Relaxed structures: Y2RhAl4Ge2

Films of Y2RhAl4Ge2 with (100) faces were cut to different thicknesses. Each has the bulk's composition, and bare surfaces. Indices refer to the conventional cell of the ordered crystal (I4/mmm). The in-plane lattice was held at the bulk's, and all atoms relaxed.

Y2RhAl4Ge2 (I4/mmm), relaxed in PBEsol:
{"group": "I4/mmm", "cell": {"a": 4.157, "c": 19.509}, "sites": [["Al", "8g", 0, 0.5, 0.069], ["Ge", "4e", 0, 0, 0.3354], ["Rh", "2a", 0, 0, 0], ["Y", "4e", 0, 0, 0.1854]]}

The (100) surface of Y2RhAl4Ge2 (I4/mmm), 4.2 Å film, relaxed in r2SCAN:
18
Lattice="19.5852 0 0 0 4.1871 0 0 0 15.0783" pbc="T T F"
Rh 9.793 2.094 6.142
Al 8.402 0 6.214
Al 11.184 0 6.214
Y 6.079 2.094 6.451
Y 13.507 2.094 6.451
Ge 3.052 2.094 6.75
Ge 16.533 2.094 6.75
Al 1.286 0 6.784
Al 18.3 0 6.784
Ge 6.741 0 8.328
Ge 12.845 0 8.328
Al 8.507 2.094 8.294
Al 11.078 2.094 8.294
Y 3.714 0 8.628
Y 15.871 0 8.628
Rh 0 0 8.936
Al 1.391 2.094 8.864
Al 18.194 2.094 8.864

The (100) surface of Y2RhAl4Ge2 (I4/mmm), 4.2 Å film, relaxed in PBEsol:
18
Lattice="19.5094 0 0 0 4.1565 0 0 0 15.0783" pbc="T T F"
Al 8.361 0 6.221
Al 11.148 0 6.221
Rh 9.755 2.078 6.162
Y 6.043 2.078 6.483
Y 13.467 2.078 6.483
Ge 3.056 2.078 6.743
Ge 16.454 2.078 6.743
Al 1.288 0 6.775
Al 18.221 0 6.775
Ge 6.699 0 8.335
Ge 12.81 0 8.335
Al 8.466 2.078 8.303
Al 11.043 2.078 8.303
Y 3.712 0 8.595
Y 15.797 0 8.595
Rh 0 0 8.917
Al 1.394 2.078 8.857
Al 18.116 2.078 8.857

The (100) surface of Y2RhAl4Ge2 (I4/mmm), 6.2 Å film, relaxed in r2SCAN:
27
Lattice="19.5852 0 0 0 4.1871 0 0 0 17.1565" pbc="T T F"
Al 1.381 0 6.45
Al 8.431 0 6.412
Al 11.154 0 6.412
Al 18.204 0 6.45
Ge 2.997 2.094 6.453
Ge 16.588 2.094 6.453
Y 6.131 2.094 6.575
Rh 9.793 2.094 6.555
Y 13.454 2.094 6.575
Rh 0 0 8.578
Y 3.608 0 8.578
Ge 6.526 0 8.578
Ge 13.059 0 8.578
Y 15.978 0 8.578
Al 1.377 2.094 8.578
Al 8.47 2.094 8.578
Al 11.115 2.094 8.578
Al 18.208 2.094 8.578
Y 6.131 2.094 10.581
Rh 9.793 2.094 10.602
Y 13.454 2.094 10.581
Al 1.381 0 10.707
Al 8.431 0 10.744
Al 11.154 0 10.744
Al 18.204 0 10.707
Ge 2.997 2.094 10.704
Ge 16.588 2.094 10.704

The (100) surface of Y2RhAl4Ge2 (I4/mmm), 6.2 Å film, relaxed in PBEsol:
27
Lattice="19.5094 0 0 0 4.1565 0 0 0 17.1565" pbc="T T F"
Al 8.385 0 6.434
Al 11.124 0 6.434
Al 1.391 0 6.466
Al 18.118 0 6.466
Ge 3.015 2.078 6.459
Ge 16.494 2.078 6.459
Y 6.082 2.078 6.607
Rh 9.755 2.078 6.55
Y 13.428 2.078 6.607
Rh 0 0 8.578
Y 3.619 0 8.578
Ge 6.504 0 8.578
Ge 13.005 0 8.578
Y 15.89 0 8.578
Al 1.388 2.078 8.578
Al 8.428 2.078 8.578
Al 11.081 2.078 8.578
Al 18.122 2.078 8.578
Y 6.082 2.078 10.55
Y 13.428 2.078 10.55
Rh 9.755 2.078 10.606
Al 1.391 0 10.691
Al 8.385 0 10.722
Al 11.124 0 10.722
Al 18.118 0 10.691
Ge 3.015 2.078 10.698
Ge 16.494 2.078 10.698

The (100) surface of Y2RhAl4Ge2 (I4/mmm), 8.3 Å film, relaxed in r2SCAN:
36
Lattice="19.5852 0 0 0 4.1871 0 0 0 19.2348" pbc="T T F"
Al 8.408 0 6.304
Al 11.177 0 6.304
Al 1.428 0 6.521
Al 18.157 0 6.521
Ge 3.016 2.094 6.474
Y 6.129 2.094 6.513
Rh 9.793 2.094 6.477
Y 13.456 2.094 6.513
Ge 16.57 2.094 6.474
Ge 6.603 0 8.518
Ge 12.982 0 8.518
Al 8.464 2.094 8.482
Al 11.122 2.094 8.482
Rh 0 0 8.621
Y 3.633 0 8.646
Y 15.952 0 8.646
Al 1.372 2.094 8.579
Al 18.213 2.094 8.579
Y 6.16 2.094 10.589
Rh 9.793 2.094 10.614
Y 13.425 2.094 10.589
Al 8.421 0 10.656
Al 11.164 0 10.656
Ge 3.189 2.094 10.717
Ge 16.396 2.094 10.717
Al 1.329 0 10.753
Al 18.256 0 10.753
Y 3.664 0 12.722
Y 15.922 0 12.722
Al 8.365 2.094 12.714
Al 11.22 2.094 12.714
Rh 0 0 12.758
Ge 6.777 0 12.76
Ge 12.808 0 12.76
Al 1.385 2.094 12.931
Al 18.201 2.094 12.931

The (100) surface of Y2RhAl4Ge2 (I4/mmm), 8.3 Å film, relaxed in PBEsol:
36
Lattice="19.5094 0 0 0 4.1565 0 0 0 19.2348" pbc="T T F"
Al 8.367 0 6.353
Al 11.143 0 6.353
Al 1.448 0 6.522
Al 18.061 0 6.522
Ge 3.048 2.078 6.473
Rh 9.755 2.078 6.502
Ge 16.462 2.078 6.473
Y 6.086 2.078 6.576
Y 13.423 2.078 6.576
Ge 6.574 0 8.545
Ge 12.936 0 8.545
Al 8.425 2.078 8.517
Al 11.085 2.078 8.517
Rh 0 0 8.586
Y 3.642 0 8.649
Y 15.867 0 8.649
Al 1.382 2.078 8.56
Al 18.127 2.078 8.56
Y 6.112 2.078 10.586
Rh 9.755 2.078 10.649
Y 13.397 2.078 10.586
Al 1.33 0 10.718
Al 8.373 0 10.675
Al 11.137 0 10.675
Al 18.179 0 10.718
Ge 3.181 2.078 10.689
Ge 16.328 2.078 10.689
Rh 0 0 12.733
Y 3.668 0 12.658
Y 15.841 0 12.658
Al 8.306 2.078 12.713
Al 11.203 2.078 12.713
Ge 6.707 0 12.762
Ge 12.803 0 12.762
Al 1.388 2.078 12.882
Al 18.122 2.078 12.882
